Relaxed structures from a DFT study of a single Al adatom at a B step (with a triangular microfacet), with Sb in every second site of its edge, of Al(111)

They can include metastable forms and reference structures, such as a clean host or a free molecule. Learned potentials proposed many of the starting structures, and made any amorphous part.

A clean slab (Al94Sb2), relaxed in r2SCAN+rVV10 with the first 48 atoms held:
96
Lattice="11.284 0 0 0 13.2317 0 0 0 25.3" pbc="T T F"
Al 0 4.811 2
Al 2.821 4.811 2
Al 5.642 4.811 2
Al 8.463 4.811 2
Al 1.411 7.217 2.425
Al 4.231 7.217 2.425
Al 7.053 7.217 2.425
Al 9.874 7.217 2.425
Al 0 9.623 2.851
Al 2.821 9.623 2.851
Al 5.642 9.623 2.851
Al 8.463 9.623 2.851
Al 1.411 12.029 3.276
Al 4.231 12.029 3.276
Al 7.053 12.029 3.276
Al 9.874 12.029 3.276
Al 0 1.203 3.701
Al 2.821 1.203 3.701
Al 5.642 1.203 3.701
Al 8.463 1.203 3.701
Al 1.411 3.609 4.126
Al 4.231 3.609 4.126
Al 7.053 3.609 4.126
Al 9.874 3.609 4.126
Al 0 6.014 4.552
Al 2.821 6.014 4.552
Al 5.642 6.014 4.552
Al 8.463 6.014 4.552
Al 1.411 8.42 4.977
Al 4.231 8.42 4.977
Al 7.053 8.42 4.977
Al 9.874 8.42 4.977
Al 0 10.826 5.402
Al 2.821 10.826 5.402
Al 5.642 10.826 5.402
Al 8.463 10.826 5.402
Al 1.411 0 5.828
Al 4.231 0 5.828
Al 7.053 0 5.828
Al 9.874 0 5.828
Al 0 2.406 6.253
Al 2.821 2.406 6.253
Al 5.642 2.406 6.253
Al 8.463 2.406 6.253
Al 1.411 4.811 6.678
Al 4.231 4.811 6.678
Al 7.053 4.811 6.678
Al 9.874 4.811 6.678
Al 2.828 7.224 7.138
Al 5.635 7.224 7.138
Al 8.47 7.224 7.138
Al 11.277 7.224 7.138
Al 1.411 9.623 7.538
Al 4.231 9.622 7.526
Al 7.053 9.623 7.538
Al 9.874 9.622 7.526
Al 0.003 12.041 7.935
Al 2.818 12.041 7.935
Al 5.645 12.041 7.935
Al 8.46 12.041 7.935
Al 1.411 1.219 8.369
Al 4.231 1.217 8.385
Al 7.053 1.219 8.369
Al 9.874 1.217 8.385
Al 2.828 3.615 8.819
Al 5.635 3.615 8.819
Al 8.47 3.615 8.819
Al 11.277 3.615 8.819
Al 1.411 6.008 9.207
Al 7.053 6.008 9.207
Al 4.231 6.051 9.285
Al 9.874 6.051 9.285
Al -0.001 8.484 9.729
Al 2.822 8.484 9.729
Al 5.641 8.484 9.729
Al 8.464 8.484 9.729
Al 1.411 10.847 10.103
Al 4.231 10.844 10.086
Al 7.053 10.847 10.103
Al 9.874 10.844 10.086
Al 2.824 13.218 10.508
Al 5.639 13.218 10.508
Al 8.466 13.218 10.508
Al 11.281 13.218 10.508
Al 1.411 2.327 10.957
Al 7.053 2.327 10.957
Al 4.231 2.356 10.999
Al 9.874 2.356 10.999
Al 0.021 4.679 11.38
Al 2.8 4.679 11.38
Al 5.662 4.679 11.38
Al 8.443 4.679 11.38
Al 1.411 7.072 11.667
Al 7.053 7.072 11.667
Sb 4.231 7.141 12.115
Sb 9.874 7.141 12.115

A clean slab (Al94Sb2), relaxed in PBEsol with the first 48 atoms held:
96
Lattice="11.3542 0 0 0 13.314 0 0 0 25.4574" pbc="T T F"
Al 0 4.841 2.012
Al 2.839 4.841 2.012
Al 5.677 4.841 2.012
Al 8.516 4.841 2.012
Al 1.419 7.262 2.44
Al 4.258 7.262 2.44
Al 7.096 7.262 2.44
Al 9.935 7.262 2.44
Al 0 9.683 2.868
Al 2.839 9.683 2.868
Al 5.677 9.683 2.868
Al 8.516 9.683 2.868
Al 1.419 12.104 3.296
Al 4.258 12.104 3.296
Al 7.096 12.104 3.296
Al 9.935 12.104 3.296
Al 0 1.21 3.724
Al 2.839 1.21 3.724
Al 5.677 1.21 3.724
Al 8.516 1.21 3.724
Al 1.419 3.631 4.152
Al 4.258 3.631 4.152
Al 7.096 3.631 4.152
Al 9.935 3.631 4.152
Al 0 6.052 4.58
Al 2.839 6.052 4.58
Al 5.677 6.052 4.58
Al 8.516 6.052 4.58
Al 1.419 8.473 5.008
Al 4.258 8.473 5.008
Al 7.096 8.473 5.008
Al 9.935 8.473 5.008
Al 0 10.893 5.436
Al 2.839 10.893 5.436
Al 5.677 10.893 5.436
Al 8.516 10.893 5.436
Al 1.419 0 5.864
Al 4.258 0 5.864
Al 7.096 0 5.864
Al 9.935 0 5.864
Al 0 2.421 6.292
Al 2.839 2.421 6.292
Al 5.677 2.421 6.292
Al 8.516 2.421 6.292
Al 1.419 4.841 6.72
Al 4.258 4.841 6.72
Al 7.096 4.841 6.72
Al 9.935 4.841 6.72
Al 2.847 7.274 7.181
Al 5.668 7.274 7.181
Al 8.524 7.274 7.181
Al 11.345 7.274 7.181
Al 1.419 9.689 7.577
Al 4.258 9.687 7.569
Al 7.096 9.689 7.577
Al 9.935 9.687 7.569
Al 0.003 12.121 7.98
Al 2.835 12.121 7.98
Al 5.68 12.121 7.98
Al 8.512 12.121 7.98
Al 1.419 1.235 8.417
Al 4.258 1.233 8.433
Al 7.096 1.235 8.417
Al 9.935 1.233 8.433
Al 2.846 3.646 8.872
Al 5.669 3.646 8.872
Al 8.523 3.646 8.872
Al 11.346 3.646 8.872
Al 1.419 6.055 9.257
Al 4.258 6.099 9.337
Al 7.096 6.055 9.257
Al 9.935 6.099 9.337
Al 0 8.555 9.784
Al 2.839 8.555 9.784
Al 5.677 8.555 9.784
Al 8.516 8.555 9.784
Al 4.258 10.922 10.148
Al 9.935 10.922 10.148
Al 1.419 10.928 10.158
Al 7.096 10.928 10.158
Al 2.842 13.311 10.565
Al 5.673 13.311 10.565
Al 8.52 13.311 10.565
Al 11.35 13.311 10.565
Al 1.419 2.349 11.02
Al 7.096 2.349 11.02
Al 4.258 2.379 11.067
Al 9.935 2.379 11.067
Al 0.023 4.715 11.443
Al 2.816 4.715 11.443
Al 5.7 4.715 11.443
Al 8.493 4.715 11.443
Al 1.419 7.133 11.731
Al 7.096 7.133 11.731
Sb 4.258 7.195 12.124
Sb 9.935 7.195 12.124

A clean slab (Al94Sb2), relaxed in RPBE with the first 48 atoms held:
96
Lattice="11.4993 0 0 0 13.4841 0 0 0 25.7827" pbc="T T F"
Al 0 4.903 2.038
Al 2.875 4.903 2.038
Al 5.75 4.903 2.038
Al 8.625 4.903 2.038
Al 1.437 7.355 2.472
Al 4.312 7.355 2.472
Al 7.187 7.355 2.472
Al 10.062 7.355 2.472
Al 0 9.807 2.905
Al 2.875 9.807 2.905
Al 5.75 9.807 2.905
Al 8.625 9.807 2.905
Al 1.437 12.258 3.338
Al 4.312 12.258 3.338
Al 7.187 12.258 3.338
Al 10.062 12.258 3.338
Al 0 1.226 3.772
Al 2.875 1.226 3.772
Al 5.75 1.226 3.772
Al 8.625 1.226 3.772
Al 1.437 3.677 4.205
Al 4.312 3.677 4.205
Al 7.187 3.677 4.205
Al 10.062 3.677 4.205
Al 0 6.129 4.638
Al 2.875 6.129 4.638
Al 5.75 6.129 4.638
Al 8.625 6.129 4.638
Al 1.437 8.581 5.072
Al 4.312 8.581 5.072
Al 7.187 8.581 5.072
Al 10.062 8.581 5.072
Al 0 11.033 5.505
Al 2.875 11.033 5.505
Al 5.75 11.033 5.505
Al 8.625 11.033 5.505
Al 1.437 0 5.939
Al 4.312 0 5.939
Al 7.187 0 5.939
Al 10.062 0 5.939
Al 0 2.452 6.372
Al 2.875 2.452 6.372
Al 5.75 2.452 6.372
Al 8.625 2.452 6.372
Al 1.437 4.903 6.806
Al 4.312 4.903 6.806
Al 7.187 4.903 6.806
Al 10.062 4.903 6.806
Al 2.885 7.368 7.273
Al 5.739 7.368 7.273
Al 8.635 7.368 7.273
Al 11.489 7.368 7.273
Al 1.437 9.809 7.672
Al 4.312 9.81 7.658
Al 7.187 9.809 7.672
Al 10.062 9.81 7.658
Al 0.004 12.281 8.072
Al 2.871 12.281 8.072
Al 5.753 12.281 8.072
Al 8.621 12.281 8.072
Al 1.437 1.259 8.52
Al 4.312 1.258 8.539
Al 7.187 1.259 8.52
Al 10.062 1.258 8.539
Al 2.884 3.7 8.982
Al 5.74 3.7 8.982
Al 8.634 3.7 8.982
Al 11.49 3.7 8.982
Al 1.437 6.137 9.37
Al 7.187 6.137 9.37
Al 4.312 6.194 9.469
Al 10.062 6.194 9.469
Al 2.88 8.672 9.923
Al 5.744 8.672 9.923
Al 8.63 8.672 9.923
Al 11.494 8.672 9.923
Al 1.437 11.081 10.267
Al 4.312 11.074 10.258
Al 7.187 11.081 10.267
Al 10.062 11.074 10.258
Al 2.879 0.004 10.691
Al 5.745 0.004 10.691
Al 8.629 0.004 10.691
Al 11.495 0.004 10.691
Al 1.437 2.38 11.158
Al 4.312 2.415 11.211
Al 7.187 2.38 11.158
Al 10.062 2.415 11.211
Al 0.025 4.773 11.584
Al 2.85 4.773 11.584
Al 5.774 4.773 11.584
Al 8.6 4.773 11.584
Al 1.437 7.217 11.872
Al 7.187 7.217 11.872
Sb 4.312 7.25 12.35
Sb 10.062 7.25 12.35
